Relaxed surfaces of YAsO4 (I41/a)

Miller indices refer to the conventional cell with roughly a = 5.0 Å, c = 11.2 Å. A slab's termination, or an adsorbate's site, needn't be the most stable one. Unless it was free, the lattice is the bulk crystal's, which may come from another functional.

A (001) slab (4 As, 16 O and 4 Y atoms), relaxed in r2SCAN:
24
Lattice="4.9964 0 0 0 4.9964 0 0 0 25.4774" pbc="T T F"
O 3.379 2.575 7.641
O 1.617 4.919 7.641
As 2.498 3.747 8.468
Y 0 1.249 8.605
O 1.275 2.947 9.385
O 3.722 4.547 9.385
O 1.236 0.504 10.476
O 3.76 1.994 10.476
As 2.498 1.249 11.339
Y 0 3.747 11.329
O 1.764 2.504 12.215
O 3.233 4.991 12.215
O 4.262 2.504 13.262
O 0.735 4.991 13.262
As 0 1.249 14.139
Y 2.498 3.747 14.148
O 3.734 0.504 15.001
O 1.262 1.994 15.001
O 3.773 2.947 16.092
O 1.224 4.547 16.092
Y 2.498 1.249 16.873
As 0 3.747 17.009
O 0.881 2.575 17.836
O 4.115 4.919 17.836
